Relaxed point defects in Y2Ga7 (P-3m1)

Each is one defect in a periodic cell, named by the atoms that it adds and removes. Nearby atoms may have rearranged, and its site needn't be the most stable one. Unless it was free, the lattice is the bulk crystal's, which may come from another functional.

One Y vacancy (Ga42Y11), relaxed in r2SCAN:
53
Lattice="-8.8558 -5.1129 0 8.8558 -5.1129 0 0 0 11.2616" pbc="T T T"
Y -2.952 -1.704 0.831
Y 2.952 -1.704 0.831
Ga -1.529 -9.238 1.875
Ga 1.529 -9.238 1.875
Ga -2.861 -6.931 1.875
Ga 2.861 -6.931 1.875
Ga -1.332 -4.282 1.875
Ga 1.332 -4.282 1.875
Ga -4.575 -4.176 1.853
Ga 4.575 -4.176 1.853
Ga 0 -1.874 1.853
Ga -4.567 -6.025 3.726
Ga 4.567 -6.025 3.726
Ga -2.97 -3.258 3.726
Ga 2.97 -3.258 3.726
Ga -1.598 -0.943 3.726
Ga 1.598 -0.943 3.726
Ga 0 -8.4 3.788
Ga -1.37 -6.026 3.788
Ga 1.37 -6.026 3.788
Y -2.933 -8.511 4.819
Y 2.933 -8.511 4.819
Y 0 -3.43 4.819
Ga -2.994 -5.088 5.621
Ga 2.994 -5.088 5.621
Ga 0 -0.049 5.621
Y 0 -6.817 6.439
Y -2.952 -1.704 6.437
Y 2.952 -1.704 6.437
Ga -1.576 -9.305 7.513
Ga 1.576 -9.305 7.513
Ga -2.942 -6.938 7.513
Ga 2.942 -6.938 7.513
Ga -4.571 -4.178 7.513
Ga -1.366 -4.208 7.513
Ga 1.366 -4.208 7.513
Ga 4.571 -4.178 7.513
Ga 0 -1.869 7.513
Ga 0 -8.344 9.432
Ga -1.322 -6.054 9.432
Ga 1.322 -6.054 9.432
Ga -4.562 -6.033 9.384
Ga 4.562 -6.033 9.384
Ga -2.96 -3.259 9.384
Ga 2.96 -3.259 9.384
Ga -1.602 -0.934 9.384
Ga 1.602 -0.934 9.384
Y -2.935 -8.512 10.454
Y 2.935 -8.512 10.454
Y 0 -3.428 10.454
Ga 0 -10.198 11.253
Ga -2.928 -5.127 11.253
Ga 2.928 -5.127 11.253

One Ga vacancy (Ga41Y12), relaxed in r2SCAN:
53
Lattice="-8.8558 -5.1129 0 8.8558 -5.1129 0 0 0 11.2616" pbc="T T T"
Ga -2.952 -5.113 0
Ga 2.952 -5.113 0
Y 0 -6.775 0.821
Y -2.989 -1.725 0.821
Y 2.989 -1.725 0.821
Ga -7.429 -4.289 1.64
Ga 7.429 -4.289 1.64
Ga 0 -1.648 1.64
Ga -2.914 -7 1.889
Ga 2.914 -7 1.889
Ga -4.605 -4.202 1.889
Ga 4.605 -4.202 1.889
Ga -1.337 -4.137 1.889
Ga 1.337 -4.137 1.889
Ga 0 -8.422 3.72
Ga -1.343 -6.053 3.741
Ga 1.343 -6.053 3.741
Ga -4.571 -6.036 3.741
Ga 4.571 -6.036 3.741
Ga -2.942 -3.249 3.741
Ga 2.942 -3.249 3.741
Ga -1.562 -0.902 3.72
Ga 1.562 -0.902 3.72
Y -5.902 -3.408 4.801
Y 0 -3.41 4.801
Y 5.902 -3.408 4.801
Ga -2.952 -5.113 5.631
Ga 2.952 -5.113 5.631
Ga 0 0 5.631
Y 0 -6.816 6.461
Y -2.953 -1.705 6.461
Y 2.953 -1.705 6.461
Ga -2.942 -6.976 7.52
Ga 2.942 -6.976 7.52
Ga -7.294 -4.211 7.541
Ga -4.571 -4.19 7.52
Ga -1.343 -4.172 7.52
Ga 1.343 -4.172 7.52
Ga 4.571 -4.19 7.52
Ga 7.294 -4.211 7.541
Ga 0 -1.803 7.541
Ga -1.337 -6.089 9.372
Ga 1.337 -6.089 9.372
Ga -4.605 -6.023 9.372
Ga 4.605 -6.023 9.372
Ga -2.914 -3.226 9.372
Ga 2.914 -3.226 9.372
Ga 0 -8.578 9.621
Ga -1.427 -0.824 9.621
Ga 1.427 -0.824 9.621
Y 0 -3.451 10.44
Y -5.867 -3.387 10.44
Y 5.867 -3.387 10.44
